Relaxed surfaces of Ti3V2Ge3 (P63/mcm)

Miller indices refer to the conventional cell with roughly a = 7.4 Å, c = 5.0 Å. A slab's termination, or an adsorbate's site, needn't be the most stable one. Unless it was free, the lattice is the bulk crystal's, which may come from another functional.

A (0001) slab (18 Ge, 18 Ti and 12 V atoms), relaxed in PBEsol:
48
Lattice="7.3788 0 0 -3.6894 6.3902 0 0 0 29.6698" pbc="T T F"
V 3.689 2.13 7.616
Ge 1.395 2.57 8.44
Ge -2.162 3.897 8.44
Ge 0.766 6.314 8.44
Ti 1.859 0.05 8.755
Ti 6.406 1.585 8.755
Ti 2.803 4.755 8.755
V 3.689 2.13 9.831
V 0 4.26 9.79
Ti 5.553 0.001 11.057
Ti 0.914 1.581 11.057
Ge -1.457 2.543 11.123
Ge 2.216 3.857 11.123
Ti 4.602 4.808 11.057
Ge -0.759 6.381 11.123
V 0 4.26 12.331
V 3.689 2.13 12.359
Ti -0.912 1.582 13.585
Ge 1.454 2.523 13.587
Ge -2.231 3.869 13.587
Ti 2.775 4.809 13.585
Ti -1.863 6.389 13.585
Ge 0.777 6.388 13.587
V 3.689 2.13 14.828
V 0 4.26 14.842
Ge 2.912 0.002 16.083
Ti 5.552 0.001 16.085
Ti 0.914 1.581 16.085
Ge 5.921 2.521 16.083
Ge 2.235 3.867 16.083
Ti 4.602 4.808 16.085
V 3.689 2.13 17.339
V 0 4.26 17.311
Ge 4.448 0.01 18.547
Ge 1.474 2.533 18.547
Ge 5.147 3.847 18.547
Ti -0.912 1.582 18.613
Ti 2.776 4.809 18.613
Ti -1.863 6.389 18.613
V 0 4.26 19.839
V 3.689 2.13 19.88
Ti 0.886 1.635 20.915
Ti -2.717 4.805 20.915
Ti 1.831 6.34 20.915
Ge 2.923 0.077 21.23
Ge 5.851 2.493 21.23
Ge 2.294 3.82 21.23
V 0 4.26 22.054

A (0001) slab (18 Ge, 18 Ti and 12 V atoms), relaxed in PBEsol with the first 16 atoms held:
48
Lattice="7.3788 0 0 -3.6894 6.3902 0 0 0 28.4223" pbc="T T F"
Ge 2.912 0 12.34
Ti 5.548 0 12.34
Ti 0.915 1.585 12.34
Ge -1.456 2.522 12.34
Ge 2.233 3.868 12.34
Ti -2.774 4.805 12.34
V 3.689 2.13 13.587
V 0 4.26 13.587
Ti 1.831 0 14.835
Ge 4.467 0 14.835
Ti -0.915 1.585 14.835
Ge 1.456 2.522 14.835
Ge -2.233 3.868 14.835
Ti 2.774 4.805 14.835
V 3.689 2.13 16.082
V 0 4.26 16.082
Ge 2.908 0 7.315
Ge -1.454 2.519 7.315
Ge 2.235 3.871 7.315
Ti 5.55 0 7.52
Ti 0.914 1.584 7.52
Ti -2.775 4.806 7.52
V 3.689 2.13 8.518
V 0 4.26 8.518
Ti 1.798 0 9.853
Ge 4.436 0 9.864
Ti -0.899 1.557 9.853
Ge 1.471 2.549 9.864
Ge -2.218 3.842 9.864
Ti 2.79 4.833 9.853
V 3.689 2.13 11.078
V 0 4.26 11.078
Ge 2.932 0 17.307
Ge -1.466 2.539 17.307
Ge 2.223 3.851 17.307
Ti 5.555 0 17.375
Ti 0.912 1.58 17.375
Ti -2.777 4.811 17.375
V 3.689 2.13 18.642
V 0 4.26 18.642
Ti 1.906 0 19.698
Ti -0.953 1.651 19.698
Ti 2.736 4.739 19.698
Ge 4.52 0 20.02
Ge 1.429 2.476 20.02
Ge -2.26 3.914 20.02
V 3.689 2.13 20.903
V 0 4.26 20.903

A (10-10) slab (12 Ge, 12 Ti and 8 V atoms), relaxed in PBEsol:
32
Lattice="4.9899 0 0 0 7.3788 0 0 0 26.1337" pbc="T T F"
Ge 1.247 2.166 7.255
Ge 3.742 5.212 7.255
V 0 0 7.826
V 2.495 0 7.826
Ti 3.742 2.68 8.111
Ti 1.247 4.699 8.111
Ge 3.742 0.805 9.882
Ti 1.247 1.889 9.861
Ti 3.742 5.49 9.861
Ge 1.247 6.573 9.882
Ti 3.742 2.786 11.468
Ti 1.247 4.593 11.468
V 0 0 12.002
V 2.495 0 12.002
Ge 1.247 2.229 12.39
Ge 3.742 5.15 12.39
Ge 3.742 1.461 13.744
Ge 1.247 5.918 13.744
V 0 3.689 14.132
V 2.495 3.689 14.132
Ti 1.247 0.903 14.666
Ti 3.742 6.476 14.666
Ti 3.742 1.801 16.273
Ge 1.247 2.884 16.251
Ge 3.742 4.495 16.251
Ti 1.247 5.578 16.273
Ti 1.247 1.01 18.023
Ti 3.742 6.369 18.023
V 0 3.689 18.307
V 2.495 3.689 18.307
Ge 3.742 1.523 18.879
Ge 1.247 5.856 18.879

A (11-22) slab (30 Ge, 30 Ti and 20 V atoms), relaxed in PBEsol:
80
Lattice="8.9076 0 0 0 12.7804 0 0 0 24.1626" pbc="T T F"
Ge 5.972 0 7.387
Ge 5.252 3.845 7.627
Ge 5.252 8.935 7.627
Ti 1.455 1.629 7.662
Ti 1.455 11.151 7.662
V 7.178 2.201 7.99
Ge 0.225 3.856 7.967
Ge 0.225 8.924 7.967
V 7.178 10.579 7.99
V 2.806 4.196 8.069
Ti 5.051 6.39 8.102
V 2.806 8.584 8.069
Ge 8.505 0 8.271
Ti 0.399 6.39 8.389
Ti 4.255 1.591 8.51
Ti 4.255 11.189 8.51
Ti 7.157 4.77 9.41
Ge 2.804 6.39 9.355
Ti 7.157 8.01 9.41
V 8.637 2.095 9.935
Ge 2.321 2.518 9.885
Ge 2.321 10.262 9.885
V 8.637 10.685 9.935
Ti 1.987 0 9.958
Ti 6.437 0 10.013
V 4.168 4.29 10.021
V 4.168 8.49 10.021
Ge 6.081 2.527 10.235
Ge 6.081 10.254 10.235
Ti 1.185 4.765 10.514
Ti 1.185 8.015 10.514
Ge 5.569 6.39 10.658
Ge 8.725 0 11.448
Ti 4.145 1.557 11.595
Ti 4.145 11.223 11.595
Ge 8.119 3.848 11.82
Ge 8.119 8.933 11.82
Ti 7.884 6.39 12.047
V 1.137 2.132 12.081
V 5.591 4.243 12.081
Ti 3.297 6.39 12.115
V 5.591 8.538 12.081
V 1.137 10.648 12.081
Ge 3.062 3.848 12.343
Ge 3.062 8.933 12.343
Ti 7.036 1.557 12.568
Ti 7.036 11.223 12.568
Ge 2.456 0 12.715
Ge 5.612 6.39 13.505
Ti 1.089 4.765 13.649
Ti 1.089 8.015 13.649
Ge 5.101 2.527 13.927
Ge 5.101 10.254 13.927
Ti 4.744 0 14.15
V 7.014 4.29 14.142
V 7.014 8.49 14.142
Ti 0.286 0 14.204
V 2.545 2.095 14.227
V 2.545 10.685 14.227
Ge 8.86 2.518 14.277
Ge 8.86 10.262 14.277
Ti 4.024 4.77 14.752
Ge 8.377 6.39 14.807
Ti 4.024 8.01 14.752
Ti 6.926 1.591 15.653
Ti 6.926 11.189 15.653
Ti 1.874 6.39 15.773
Ge 2.676 0 15.892
V 8.375 4.196 16.094
Ti 6.13 6.39 16.061
V 8.375 8.584 16.094
V 4.004 2.201 16.172
Ge 2.049 3.856 16.196
Ge 2.049 8.924 16.196
V 4.004 10.579 16.172
Ti 0.818 1.629 16.5
Ge 5.929 3.845 16.535
Ge 5.929 8.935 16.535
Ti 0.818 11.151 16.5
Ge 5.209 0 16.775

A (10-11) slab (18 Ge, 18 Ti and 12 V atoms), relaxed in PBEsol:
48
Lattice="7.3788 0 0 3.6894 8.1077 0 0 0 26.5136" pbc="T T F"
Ti 0.857 1.123 7.594
Ge 5.81 0.321 7.883
V 3.596 6.372 8.14
Ge 4.335 3.879 8.225
Ti 9.129 3.863 8.494
Ge 5.937 7.363 8.621
V 3.609 1.464 8.667
Ti 6.427 2.606 9.262
Ti 8.325 6.62 9.396
Ge 1.41 1.866 9.973
V 3.676 7.807 9.954
Ti 5.562 5.358 10.183
Ge 2.93 5.363 10.35
V 3.664 2.902 10.617
Ge 5.144 0.806 10.689
Ti 2.78 0.037 11.256
Ti 8.279 4.159 11.299
Ge 5.907 3.4 11.827
V 7.345 1.242 11.975
Ge 4.474 6.889 12.237
Ti 9.203 6.945 12.298
V 3.699 4.451 12.621
Ge 2.223 2.314 12.677
Ti 4.603 1.594 13.251
Ti 6.465 5.654 13.263
Ge 8.846 4.934 13.836
V 7.369 2.797 13.893
Ti 1.865 0.303 14.216
Ge 6.594 0.359 14.277
V 3.723 6.006 14.539
Ge 5.161 3.848 14.687
Ti 2.789 3.088 15.215
Ti 8.288 7.211 15.258
Ge 5.924 6.441 15.825
V 7.404 4.346 15.896
Ge 8.138 1.885 16.164
Ti 5.506 1.89 16.33
Ge 9.658 5.382 16.54
V 3.703 7.548 16.559
Ti 2.743 0.628 17.118
Ti 4.641 4.642 17.252
V 7.459 5.784 17.847
Ge 8.82 7.993 17.892
Ti 1.939 3.384 18.019
Ge 6.733 3.369 18.289
V 7.472 0.876 18.374
Ge 5.258 6.927 18.63
Ti 2.832 6.125 18.919

A (10-12) slab (30 Ge, 30 Ti and 20 V atoms), relaxed in PBEsol:
80
Lattice="7.3788 0 0 0 13.72 0 0 0 25.8308" pbc="T T F"
Ge 5.894 3.741 7.408
Ge 5.174 10.601 7.408
Ti 0.767 2.747 8.014
V 0.056 5.709 8.007
Ti 2.922 9.607 8.014
V 3.633 12.569 8.007
Ge 2.909 1.29 8.066
Ge 0.78 8.15 8.066
Ti 5.498 1.432 8.403
Ti 5.57 8.292 8.403
V 3.657 3.691 8.693
V 0.033 10.551 8.693
Ti 2.724 6.739 8.946
Ti 0.965 13.599 8.946
Ge 5.092 5.835 8.965
Ge 5.976 12.695 8.965
Ge 1.472 4.583 9.695
Ge 2.217 11.443 9.695
Ti 6.432 3.785 10.056
Ti 4.636 10.645 10.056
V 7.346 6.651 10.162
V 3.723 13.511 10.162
Ti 1.868 2.209 10.56
Ge 4.467 2.262 10.636
Ti 1.822 9.069 10.56
Ge 6.602 9.122 10.636
V 3.705 4.71 10.95
V 7.363 11.57 10.95
Ti 6.511 0.805 11.114
Ti 4.557 7.665 11.114
Ge 2.208 6.753 11.537
Ge 1.481 13.613 11.537
Ge 5.903 5.555 12.006
Ge 5.165 12.415 12.006
Ti 0.89 4.632 12.362
Ti 2.799 11.492 12.362
V 3.688 0.741 12.535
V 0.002 7.601 12.535
Ge 2.911 3.176 12.915
Ti 5.55 3.176 12.915
Ge 0.778 10.036 12.915
Ti 5.518 10.036 12.915
V 3.688 5.611 13.296
V 0.002 12.471 13.296
Ti 0.89 1.72 13.468
Ti 2.799 8.58 13.468
Ge 5.903 0.797 13.825
Ge 5.165 7.657 13.825
Ge 1.481 6.459 14.294
Ge 2.208 13.319 14.294
Ti 6.511 5.547 14.717
Ti 4.557 12.407 14.717
V 3.705 1.642 14.881
V 7.363 8.502 14.881
Ge 4.467 4.09 15.195
Ge 6.602 10.95 15.195
Ti 1.868 4.143 15.271
Ti 1.822 11.003 15.271
V 3.723 6.561 15.669
V 7.346 13.421 15.669
Ti 6.432 2.567 15.775
Ti 4.636 9.427 15.775
Ge 1.472 1.769 16.136
Ge 2.217 8.629 16.136
Ge 5.092 0.517 16.866
Ti 0.965 6.473 16.884
Ge 5.976 7.377 16.866
Ti 2.724 13.333 16.884
V 3.657 2.661 17.138
V 0.033 9.521 17.138
Ti 5.498 4.92 17.428
Ti 5.57 11.78 17.428
V 0.056 0.643 17.824
Ti 0.767 3.605 17.817
Ge 2.909 5.062 17.765
V 3.633 7.503 17.824
Ti 2.922 10.465 17.817
Ge 0.78 11.922 17.765
Ge 5.894 2.611 18.423
Ge 5.174 9.471 18.423
